Relaxed structures: Fm-3m Ag(100) on Pm-3m ScAl3(100)

2 cells of Ag(100) on 1 of ScAl3(100), with [010] along [010]; the film is strained by −0.1% and −0.1% in the plane and +0.1% along its normal. The learned potential PET-MAD placed the film on the substrate, for up to three pairs of terminations. DFT then relaxed up to 6 Å on each side of the interface, with the rest of the substrate held and the rest of the film rigid, and the same atoms of each slab alone.

The interface (Ag12Al9Sc3), relaxed in r2SCAN+rVV10:
24
Lattice="4.0794 0 0 0 4.0794 0 0 0 35.84" pbc="T T F"
Sc 0 0.003 6.807
Al 2.039 2.045 6.785
Al 2.042 0.006 8.814
Al 0 2.043 8.814
Sc 0 0.001 10.889
Al 2.041 2.042 10.882
Al 2.04 0.002 12.921
Al 0 2.041 12.921
Sc 4.079 0.001 14.98
Al 2.039 2.041 15.027
Al 2.039 0.002 17.049
Al 4.079 2.041 17.049
Ag 4.079 0.002 18.84
Ag 2.04 2.041 18.96
Ag 2.039 0.002 20.977
Ag 4.079 2.042 20.977
Ag 4.078 0.003 22.982
Ag 2.039 2.042 22.992
Ag 2.039 0.003 25.011
Ag 4.079 2.042 25.011
Ag 4.075 0.001 27.059
Ag 2.036 2.041 27.059
Ag 2.035 0.003 29.069
Ag 4.075 2.042 29.069

The strained slab of Fm-3m Ag(100) alone (Ag12), relaxed in r2SCAN+rVV10:
12
Lattice="4.0794 0 0 0 4.0794 0 0 0 24" pbc="T T F"
Ag 4.075 0.004 6.941
Ag 2.035 2.044 6.941
Ag 2.035 0.004 8.953
Ag 4.075 2.043 8.953
Ag 4.076 0.004 10.981
Ag 2.037 2.043 10.981
Ag 2.037 0.003 13.019
Ag 4.077 2.043 13.019
Ag 4.074 0.002 15.067
Ag 2.034 2.042 15.067
Ag 2.034 0.003 17.077
Ag 4.073 2.043 17.077

The interface (Ag12Al9Sc3), relaxed in r2SCAN+rVV10:
24
Lattice="4.0794 0 0 0 4.0794 0 0 0 35.84" pbc="T T F"
Al 2.038 0.002 6.683
Al 0.001 2.037 6.684
Al 2.039 2.041 8.725
Sc 4.077 4.078 8.783
Al 2.04 0.001 10.813
Al 4.077 2.039 10.813
Al 2.039 2.039 12.855
Sc 4.079 4.079 12.878
Al 4.079 2.039 14.9
Al 2.039 4.079 14.9
Al 2.039 2.039 16.941
Sc 0 4.079 16.863
Ag 2.04 0 18.968
Ag 0 2.04 18.968
Ag 0 0 21.025
Ag 2.04 2.04 21.042
Ag 0.001 2.039 23.05
Ag 2.04 4.079 23.05
Ag 2.041 2.039 25.073
Ag 0.001 4.078 25.073
Ag 4.077 2.037 27.121
Ag 2.037 4.077 27.121
Ag 2.037 2.039 29.131
Ag 4.077 4.079 29.131
